Relaxed structures: Fm-3m ZrC(100) on Fm-3m Cu(111)

6 cells of ZrC(100) on 12 of Cu(111), with [01-3] along [10-1]; the film is strained by +3.3% and −3.5% in the plane and +0.3% along its normal. The learned potential PET-MAD placed the film on the substrate, for up to three pairs of terminations. DFT then relaxed up to 6 Å on each side of the interface, with the rest of the substrate held and the rest of the film rigid, and the same atoms of each slab alone.

The interface (30 C, 72 Cu and 30 Zr atoms), relaxed in r2SCAN+rVV10:
132
Lattice="-7.5718 0 0 2.5239 -8.7432 0 0 0 35.84" pbc="T T F"
Cu -3.785 -8.019 7.009
Cu -1.261 -8.019 7.009
Cu 1.263 -8.019 7.009
Cu -5.047 -5.834 7.009
Cu -2.523 -5.834 7.009
Cu 0.001 -5.834 7.009
Cu -6.309 -3.648 7.009
Cu -3.785 -3.648 7.009
Cu -1.261 -3.648 7.009
Cu -5.047 -1.462 7.009
Cu -2.523 -1.462 7.009
Cu 0.001 -1.462 7.009
Cu -5.048 -7.291 9.037
Cu -2.524 -7.291 9.037
Cu 0 -7.291 9.037
Cu -3.786 -5.106 9.037
Cu -1.262 -5.106 9.037
Cu 1.262 -5.106 9.037
Cu -5.048 -2.92 9.037
Cu -2.524 -2.92 9.037
Cu 0 -2.92 9.037
Cu -6.31 -0.734 9.037
Cu -3.786 -0.734 9.037
Cu -1.262 -0.734 9.037
Cu -5.043 -8.741 11.069
Cu -2.519 -8.741 11.069
Cu 0.005 -8.741 11.069
Cu -3.781 -6.555 11.069
Cu -1.257 -6.555 11.069
Cu 1.267 -6.555 11.069
Cu -5.043 -4.369 11.069
Cu -2.519 -4.369 11.069
Cu 0.005 -4.369 11.069
Cu -6.305 -2.184 11.069
Cu -3.781 -2.184 11.069
Cu -1.257 -2.184 11.069
Cu -3.762 -8.03 13.13
Cu -1.263 -8.014 13.11
Cu 1.282 -8.018 13.102
Cu -5.016 -5.84 13.108
Cu -2.492 -5.833 13.138
Cu -0.011 -5.835 13.096
Cu -3.757 -3.655 13.098
Cu -6.311 -3.636 13.083
Cu -2.505 -1.462 13.098
Cu -5.043 -1.44 13.102
Cu -1.219 -3.656 13.159
Cu 0.032 -1.473 13.17
Cu 1.239 -5.117 15.03
Cu -5.046 -2.903 15.036
Cu -0.01 -7.312 15.111
Cu -2.481 -2.948 15.136
Cu -3.767 -0.718 15.125
Cu -1.246 -0.738 15.141
Cu -4.989 -7.323 15.162
Cu -2.53 -7.292 15.224
Cu -3.713 -5.14 15.189
Cu -1.239 -5.094 15.323
Cu -6.29 -0.758 15.312
Cu 0.067 -2.95 15.356
Cu -5.116 -4.354 16.907
Cu 1.266 -6.539 16.978
Cu -3.839 -2.21 17.004
Cu -1.254 -6.643 17.239
Cu -1.301 -2.15 17.195
Cu -2.525 -0.007 17.207
Cu -2.444 -8.724 17.28
Cu -0.098 -0.041 17.3
Cu -3.923 -6.524 17.524
Cu 0.028 -4.531 17.516
Cu -2.593 -4.23 17.458
Cu -6.201 -2.188 17.545
C -1.451 -7.967 19.331
C -1.035 -0.669 19.361
Zr 0.86 -7.229 19.545
C -4.373 -6.505 19.538
C 0.222 -5.03 19.518
Zr -5.028 -4.32 19.545
C -2.715 -3.61 19.485
C -5.686 -2.138 19.538
Zr -3.769 -8.691 19.619
Zr -2.081 -5.779 19.643
Zr -0.414 -2.86 19.645
Zr -3.349 -1.412 19.553
C 0.849 -7.242 21.816
C -5.029 -4.319 21.83
C -3.342 -1.398 21.816
C -3.768 -8.691 21.851
Zr -1.447 -7.967 21.897
Zr -4.401 -6.503 21.871
C -2.082 -5.783 21.858
Zr 0.234 -5.051 21.877
Zr -2.725 -3.59 21.881
C -0.412 -2.856 21.858
Zr -5.659 -2.136 21.872
Zr -1.043 -0.67 21.893
Zr -3.769 -8.691 24.21
C -1.455 -7.963 24.21
Zr 0.858 -7.234 24.21
C -4.4 -6.505 24.21
Zr -2.086 -5.777 24.21
C 0.227 -5.048 24.21
Zr -5.031 -4.32 24.21
C -2.717 -3.591 24.21
Zr -0.404 -2.862 24.21
C -5.662 -2.134 24.21
Zr -3.348 -1.405 24.21
C -1.035 -0.677 24.21
Zr -1.456 -7.961 26.534
Zr -4.401 -6.504 26.534
Zr 0.226 -5.047 26.534
Zr -2.718 -3.59 26.534
Zr -5.663 -2.132 26.534
Zr -1.036 -0.675 26.534
C -3.775 -8.691 26.573
C 0.853 -7.234 26.573
C -2.092 -5.777 26.573
C -5.036 -4.32 26.573
C -0.409 -2.862 26.573
C -3.354 -1.405 26.573
Zr -3.775 -8.692 28.831
Zr 0.853 -7.234 28.831
Zr -2.092 -5.777 28.831
Zr -5.037 -4.32 28.831
Zr -0.409 -2.863 28.831
Zr -3.354 -1.406 28.831
C -1.457 -7.962 28.905
C -4.401 -6.505 28.905
C 0.226 -5.048 28.905
C -2.719 -3.591 28.905
C -5.663 -2.134 28.905
C -1.036 -0.676 28.905

The strained slab of Fm-3m ZrC(100) alone (30 C and 30 Zr atoms), relaxed in r2SCAN+rVV10:
60
Lattice="-7.5718 0 0 2.5239 -8.7432 0 0 0 22.4" pbc="T T F"
C -1.443 -7.968 6.534
C -4.387 -6.511 6.534
C 0.24 -5.054 6.534
C -2.705 -3.596 6.534
C -5.649 -2.139 6.534
C -1.022 -0.682 6.535
Zr -3.76 -8.698 6.575
Zr 0.867 -7.241 6.575
Zr -2.078 -5.784 6.575
Zr -5.022 -4.327 6.575
Zr -0.395 -2.869 6.575
Zr -3.34 -1.412 6.575
C -3.759 -8.697 8.831
C 0.868 -7.24 8.831
C -2.077 -5.783 8.831
C -5.021 -4.326 8.831
C -0.394 -2.869 8.831
C -3.339 -1.412 8.831
Zr -1.445 -7.969 8.86
Zr -4.39 -6.512 8.86
Zr 0.237 -5.054 8.86
Zr -2.707 -3.597 8.86
Zr -5.652 -2.14 8.86
Zr -1.024 -0.683 8.86
Zr -3.759 -8.697 11.201
C -1.445 -7.969 11.201
Zr 0.868 -7.24 11.201
C -4.39 -6.512 11.201
Zr -2.076 -5.783 11.201
C 0.237 -5.054 11.201
Zr -5.021 -4.326 11.201
C -2.707 -3.597 11.201
Zr -0.394 -2.869 11.201
C -5.652 -2.14 11.201
Zr -3.338 -1.411 11.201
C -1.025 -0.683 11.201
Zr -1.446 -7.967 13.525
Zr -4.391 -6.51 13.525
Zr 0.237 -5.053 13.525
Zr -2.708 -3.596 13.525
Zr -5.653 -2.139 13.525
Zr -1.026 -0.681 13.525
C -3.764 -8.697 13.564
C 0.863 -7.24 13.564
C -2.082 -5.783 13.564
C -5.026 -4.326 13.564
C -0.399 -2.869 13.564
C -3.344 -1.411 13.564
Zr -3.764 -8.698 15.822
Zr 0.863 -7.24 15.822
Zr -2.082 -5.783 15.822
Zr -5.026 -4.326 15.822
Zr -0.399 -2.869 15.822
Zr -3.344 -1.412 15.822
C -1.447 -7.968 15.896
C -4.391 -6.511 15.896
C 0.236 -5.054 15.896
C -2.709 -3.597 15.896
C -5.653 -2.14 15.896
C -1.026 -0.682 15.896
